Relaxed structures from a DFT study of a free-standing (100) film of 6 cation layers cut from monoclinic (P21/c) Hf0.5Zr0.5O2; Hf and Zr in alternate planes, with 1 HF taken up on each face per 27 Å² cell

They can include metastable forms, forms that only their symmetry keeps from distorting, and reference structures, such as a clean host or a free molecule. Many lattices were held, and may come from another functional. Learned potentials proposed many of the starting structures, and made any amorphous part.

A film (2 F, 2 H, 6 Hf, 24 O and 6 Zr atoms), relaxed in r2SCAN+rVV10:
40
Lattice="5.2088 0 0 0 5.2685 0 0 0 29.6" pbc="T T F"
F 3.57 0.425 6.976
H 0.069 0.862 7.013
O 0.744 1.318 7.545
O 1.383 3.964 7.587
Zr 2.301 0.197 8.456
Hf 0.234 2.93 8.786
O 3.893 4.175 9.425
O 3.85 1.577 9.504
O 1.351 1.662 9.988
O 1.235 4.265 10.115
Zr 4.948 0.334 10.88
Hf 2.813 2.944 10.884
O 4.379 2.129 11.919
O 3.409 4.731 11.889
O 0.795 0.278 12.661
O 1.775 2.882 12.652
Hf 0.214 2.06 13.685
Zr 2.372 4.698 13.669
O 3.858 0.73 14.534
O 3.949 3.348 14.531
O 1.345 0.846 15.069
O 1.253 3.463 15.067
Hf 2.819 2.134 15.916
Zr 4.977 4.764 15.933
O 4.38 1.313 16.949
O 3.4 3.916 16.94
O 1.775 2.066 17.682
O 0.804 4.731 17.713
Hf 0.209 1.252 18.717
Zr 2.344 3.861 18.721
O 3.839 5.199 19.486
O 3.956 2.534 19.613
O 1.246 2.618 20.097
O 1.288 0.02 20.176
Hf 2.839 1.265 20.815
Zr 4.906 3.999 21.144
O 3.99 0.233 22.015
O 3.349 2.879 22.054
H 2.673 3.334 22.587
F 0.965 3.764 22.624

A film (2 F, 2 H, 6 Hf, 24 O and 6 Zr atoms), relaxed in r2SCAN+rVV10:
40
Lattice="5.2088 0 0 0 5.2685 0 0 0 29.6" pbc="T T F"
F 4.243 3.06 7.009
H 2.482 3.423 6.994
O 1.817 3.874 7.542
O 1.12 1.268 7.592
Hf 0.275 2.838 8.508
Zr 2.356 0.301 8.711
O 3.909 1.553 9.42
O 3.986 4.171 9.493
O 1.274 4.286 9.97
O 1.367 1.661 10.09
Zr 4.996 0.303 10.871
Hf 2.855 2.967 10.863
O 4.371 2.104 11.897
O 3.399 4.755 11.879
O 1.771 2.906 12.622
O 0.795 0.256 12.658
Hf 0.228 2.059 13.656
Zr 2.388 4.695 13.665
O 3.874 0.729 14.525
O 3.963 3.344 14.508
O 1.359 0.846 15.048
O 1.267 3.456 15.056
Hf 2.836 2.129 15.9
Zr 4.994 4.761 15.916
O 4.398 1.309 16.935
O 3.418 3.911 16.921
O 1.794 2.059 17.667
O 0.823 4.726 17.696
Hf 0.227 1.245 18.701
Zr 2.362 3.854 18.705
O 3.857 5.192 19.47
O 3.974 2.527 19.597
O 1.264 2.611 20.08
O 1.306 0.012 20.16
Hf 2.857 1.257 20.799
Zr 4.923 3.99 21.129
O 4.007 0.224 21.999
O 3.368 2.87 22.04
H 2.691 3.325 22.572
F 0.984 3.754 22.606

A film (2 F, 2 H, 6 Hf, 24 O and 6 Zr atoms), relaxed in r2SCAN+rVV10:
40
Lattice="5.2088 0 0 0 5.2685 0 0 0 29.7" pbc="T T F"
H 0.177 4.922 7.013
F 3.631 0.123 7.053
O 0.837 4.45 7.548
O 1.335 1.802 7.614
Zr 2.334 0.397 8.496
Hf 0.276 2.923 8.844
O 3.923 1.627 9.48
O 3.946 4.213 9.572
O 1.341 4.285 10.036
O 1.359 1.672 10.164
Zr 4.987 0.326 10.931
Hf 2.846 2.991 10.95
O 4.375 2.106 11.966
O 3.44 4.745 11.987
O 0.813 0.275 12.714
O 1.763 2.921 12.702
Hf 0.226 2.063 13.734
Zr 2.386 4.705 13.743
O 3.873 0.735 14.604
O 3.961 3.347 14.589
O 1.355 0.854 15.123
O 1.265 3.463 15.135
Hf 2.833 2.136 15.979
Zr 4.991 4.766 15.995
O 4.393 1.314 17.015
O 3.415 3.917 17.001
O 1.789 2.067 17.744
O 0.821 4.734 17.774
Hf 0.222 1.252 18.78
Zr 2.358 3.861 18.784
O 3.853 5.199 19.549
O 3.969 2.534 19.676
O 1.302 0.02 20.239
O 1.26 2.619 20.159
Hf 2.853 1.265 20.878
Zr 4.919 3.998 21.207
O 4.003 0.233 22.077
O 3.362 2.879 22.117
H 2.684 3.333 22.649
F 0.977 3.761 22.687
